Relaxed surfaces of TiTa2Si6 (Cmcm)

Miller indices refer to the conventional cell with roughly a = 10.6 Å, b = 13.8 Å, c = 3.5 Å. A slab's termination, or an adsorbate's site, needn't be the most stable one. Unless it was free, the lattice is the bulk crystal's, which may come from another functional.

A (331) slab (48 Si, 16 Ta and 8 Ti atoms), relaxed in r2SCAN:
72
Lattice="8.7621 0 0 2.3208 13.6294 0 0 0 21.9146" pbc="T T F"
Si 2.835 3.331 7.295
Si 9.418 7.898 7.299
Si 7.291 12.434 7.295
Si 6.178 0.889 7.475
Si 0.57 0.955 7.549
Si 8.276 3.196 7.534
Si 4.003 5.409 7.533
Si 7.211 5.497 7.53
Si 6.124 7.762 7.509
Si 3.969 12.3 7.51
Ti 3.42 7.897 7.648
Si 1.841 9.942 7.566
Si 5.033 10.038 7.577
Ta 5.587 3.361 7.723
Ta 10.04 12.471 7.721
Ta 3.31 0.818 7.919
Ti 1.178 5.365 7.869
Ta 7.782 9.936 7.918
Si 5.001 1.627 9.619
Si 2.844 6.189 9.587
Si 9.471 10.716 9.657
Ta 7.755 1.577 9.77
Si 9.358 3.742 9.793
Si 8.333 6.02 9.793
Ta 5.618 6.127 9.752
Si 7.237 8.285 9.828
Si 6.123 10.545 9.83
Ti 3.435 10.658 9.759
Si 1.675 1.454 9.863
Ti 9.94 8.186 9.928
Si 5.018 12.801 9.854
Ta 3.294 3.621 9.956
Si 4.071 8.212 10.008
Ta 7.754 12.718 9.973
Si 6.237 3.647 10.071
Si 10.705 12.714 10.096
Si 4.846 4.388 11.844
Si 2.699 8.95 11.819
Ta 5.65 8.946 11.942
Si 9.333 13.453 11.907
Ta 7.789 4.414 11.959
Ti 3.464 13.478 11.986
Si 2.75 2.015 12.121
Si 1.724 4.293 12.122
Ta 3.328 6.458 12.144
Si 9.408 6.581 12.052
Si 8.386 8.863 12.06
Si 7.281 11.12 12.085
Si 6.167 13.379 12.086
Ta 5.465 1.908 12.162
Ti 9.969 11.007 12.155
Si 8.239 1.847 12.327
Si 6.082 6.408 12.296
Si 3.933 10.949 12.258
Ti 1.143 2.67 14.046
Ta 7.773 7.217 13.996
Ta 5.621 11.728 13.997
Ta 5.496 4.674 14.191
Ta 3.364 9.194 14.194
Ti 7.662 0.138 14.266
Si 8.371 11.627 14.338
Si 2.801 11.723 14.349
Si 4.959 0.273 14.406
Si 3.872 2.538 14.385
Si 7.08 2.626 14.382
Si 2.807 4.839 14.38
Si 1.751 7.08 14.365
Si 4.905 7.146 14.44
Si 9.435 9.365 14.404
Si 1.665 0.137 14.616
Si 8.248 4.704 14.62
Si 6.113 9.231 14.619

A (331) slab with H added as an adsorbate (1 H, 48 Si, 16 Ta and 8 Ti atoms), relaxed in r2SCAN with the first 36 atoms held:
73
Lattice="8.7621 0 0 2.3208 13.6294 0 0 0 21.9146" pbc="T T F"
Si 2.835 3.331 6.045
Si 9.418 7.898 6.049
Si 7.291 12.434 6.045
Si 6.178 0.889 6.225
Si 0.57 0.955 6.299
Si 8.276 3.196 6.284
Si 4.003 5.409 6.283
Si 7.211 5.497 6.28
Si 6.124 7.762 6.259
Si 1.841 9.942 6.316
Si 5.033 10.038 6.327
Si 3.969 12.3 6.26
Ti 3.42 7.897 6.398
Ta 5.587 3.361 6.473
Ta 10.04 12.471 6.471
Ti 1.178 5.365 6.619
Ta 3.31 0.818 6.669
Ta 7.782 9.936 6.668
Si 2.844 6.189 8.337
Si 5.001 1.627 8.369
Si 9.471 10.716 8.407
Ta 7.755 1.577 8.52
Si 9.358 3.742 8.543
Si 8.333 6.02 8.543
Ta 5.618 6.127 8.502
Ti 3.435 10.658 8.509
Si 1.675 1.454 8.613
Si 7.237 8.285 8.578
Si 6.123 10.545 8.58
Si 5.018 12.801 8.604
Ta 3.294 3.621 8.706
Ti 9.94 8.186 8.678
Ta 7.754 12.718 8.723
Si 6.237 3.647 8.821
Si 4.071 8.212 8.758
Si 10.705 12.714 8.846
Si 4.842 4.391 10.593
Si 2.718 8.954 10.57
Ta 7.781 4.419 10.705
Ta 5.66 8.952 10.682
Si 9.332 13.449 10.66
Ti 3.468 13.488 10.733
Si 9.4 6.583 10.807
Si 8.359 8.849 10.768
Si 7.284 11.123 10.847
Si 6.167 13.387 10.83
Ta 5.462 1.91 10.913
Si 2.749 2.02 10.871
Si 1.715 4.293 10.866
Ta 3.315 6.458 10.895
Ti 9.979 10.988 10.941
Si 6.07 6.416 11.044
Si 3.951 10.954 10.992
Si 8.234 1.85 11.077
Ta 5.62 11.745 12.749
Ti 1.137 2.682 12.793
Ta 7.753 7.233 12.754
Ta 5.484 4.694 12.938
Ti 7.658 0.154 13.019
Ta 3.29 9.213 12.969
Si 2.857 11.793 13.03
Si 3.865 2.542 13.134
Si 7.071 2.639 13.129
Si 2.804 4.836 13.132
Si 1.733 7.052 13.102
Si 9.382 9.348 13.103
Si 8.351 11.64 13.091
Si 4.955 0.29 13.162
Si 4.87 7.163 13.197
Si 1.695 0.182 13.373
Si 8.239 4.716 13.369
Si 6.067 9.238 13.377
H 1.883 9.722 14.211

A (331) slab with H added as an adsorbate (1 H, 48 Si, 16 Ta and 8 Ti atoms), relaxed in r2SCAN with the first 36 atoms held:
73
Lattice="8.7621 0 0 2.3208 13.6294 0 0 0 21.9146" pbc="T T F"
Si 2.835 3.331 6.045
Si 9.418 7.898 6.049
Si 7.291 12.434 6.045
Si 6.178 0.889 6.225
Si 0.57 0.955 6.299
Si 8.276 3.196 6.284
Si 4.003 5.409 6.283
Si 7.211 5.497 6.28
Si 6.124 7.762 6.259
Si 1.841 9.942 6.316
Si 5.033 10.038 6.327
Si 3.969 12.3 6.26
Ti 3.42 7.897 6.398
Ta 5.587 3.361 6.473
Ta 10.04 12.471 6.471
Ti 1.178 5.365 6.619
Ta 3.31 0.818 6.669
Ta 7.782 9.936 6.668
Si 2.844 6.189 8.337
Si 5.001 1.627 8.369
Si 9.471 10.716 8.407
Ta 7.755 1.577 8.52
Si 9.358 3.742 8.543
Si 8.333 6.02 8.543
Ta 5.618 6.127 8.502
Ti 3.435 10.658 8.509
Si 1.675 1.454 8.613
Si 7.237 8.285 8.578
Si 6.123 10.545 8.58
Si 5.018 12.801 8.604
Ta 3.294 3.621 8.706
Ti 9.94 8.186 8.678
Ta 7.754 12.718 8.723
Si 6.237 3.647 8.821
Si 4.071 8.212 8.758
Si 10.705 12.714 8.846
Si 4.847 4.377 10.601
Si 2.702 8.954 10.566
Ta 7.79 4.421 10.708
Ta 5.648 8.95 10.69
Si 9.344 13.449 10.66
Ti 3.465 13.486 10.735
Si 9.409 6.586 10.802
Si 8.383 8.862 10.804
Si 7.279 11.119 10.84
Si 6.136 13.365 10.788
Ta 5.47 1.885 10.932
Si 2.751 2.02 10.879
Si 1.723 4.301 10.868
Ta 3.327 6.458 10.897
Ti 9.966 11.004 10.903
Si 6.079 6.41 11.047
Si 3.931 10.957 11.006
Si 8.255 1.847 11.057
Ta 7.773 7.232 12.745
Ti 1.14 2.68 12.793
Ta 5.61 11.746 12.757
Ta 5.491 4.688 12.944
Ta 3.361 9.209 12.939
Ti 7.599 0.156 13.041
Si 4.895 0.266 13.119
Si 3.842 2.553 13.128
Si 7.15 2.696 13.071
Si 2.805 4.856 13.139
Si 1.753 7.091 13.117
Si 8.367 11.604 13.07
Si 2.785 11.733 13.092
Si 4.901 7.157 13.194
Si 9.435 9.365 13.161
Si 1.625 0.15 13.379
Si 8.282 4.746 13.376
Si 6.109 9.245 13.366
H 6.074 0.71 14.146

A (331) slab with H added as an adsorbate (1 H, 48 Si, 16 Ta and 8 Ti atoms), relaxed in r2SCAN with the first 36 atoms held:
73
Lattice="8.7621 0 0 2.3208 13.6294 0 0 0 21.9146" pbc="T T F"
Si 2.835 3.331 6.045
Si 9.418 7.898 6.049
Si 7.291 12.434 6.045
Si 6.178 0.889 6.225
Si 0.57 0.955 6.299
Si 8.276 3.196 6.284
Si 4.003 5.409 6.283
Si 7.211 5.497 6.28
Si 6.124 7.762 6.259
Si 1.841 9.942 6.316
Si 5.033 10.038 6.327
Si 3.969 12.3 6.26
Ti 3.42 7.897 6.398
Ta 5.587 3.361 6.473
Ta 10.04 12.471 6.471
Ti 1.178 5.365 6.619
Ta 3.31 0.818 6.669
Ta 7.782 9.936 6.668
Si 2.844 6.189 8.337
Si 5.001 1.627 8.369
Si 9.471 10.716 8.407
Ta 7.755 1.577 8.52
Si 9.358 3.742 8.543
Si 8.333 6.02 8.543
Ta 5.618 6.127 8.502
Ti 3.435 10.658 8.509
Si 1.675 1.454 8.613
Si 7.237 8.285 8.578
Si 6.123 10.545 8.58
Si 5.018 12.801 8.604
Ta 3.294 3.621 8.706
Ti 9.94 8.186 8.678
Ta 7.754 12.718 8.723
Si 6.237 3.647 8.821
Si 4.071 8.212 8.758
Si 10.705 12.714 8.846
Si 4.839 4.39 10.598
Si 2.717 8.966 10.577
Ta 7.791 4.408 10.711
Ta 5.653 8.95 10.699
Ti 3.466 13.485 10.733
Si 9.332 13.45 10.657
Si 9.393 6.578 10.755
Si 8.389 8.864 10.809
Si 7.283 11.12 10.828
Si 6.167 13.379 10.834
Ta 5.464 1.908 10.912
Si 2.751 2.014 10.87
Si 1.723 4.29 10.883
Ta 3.323 6.469 10.928
Ti 9.971 11.005 10.905
Si 6.101 6.401 11.026
Si 3.955 10.976 10.981
Si 8.233 1.841 11.084
Ta 5.621 11.717 12.743
Ti 1.146 2.663 12.804
Ta 7.791 7.206 12.75
Ta 5.5 4.67 12.94
Ti 7.662 0.129 13.013
Ta 3.361 9.162 12.977
Si 3.873 2.525 13.14
Si 7.068 2.61 13.14
Si 2.805 4.813 13.133
Si 1.698 7.035 13.065
Si 5.006 7.172 13.136
Si 9.42 9.392 13.128
Si 8.373 11.635 13.081
Si 2.807 11.706 13.085
Si 4.963 0.277 13.157
Si 1.672 0.126 13.366
Si 8.246 4.682 13.38
Si 6.159 9.249 13.375
H 2.775 7.76 14.164
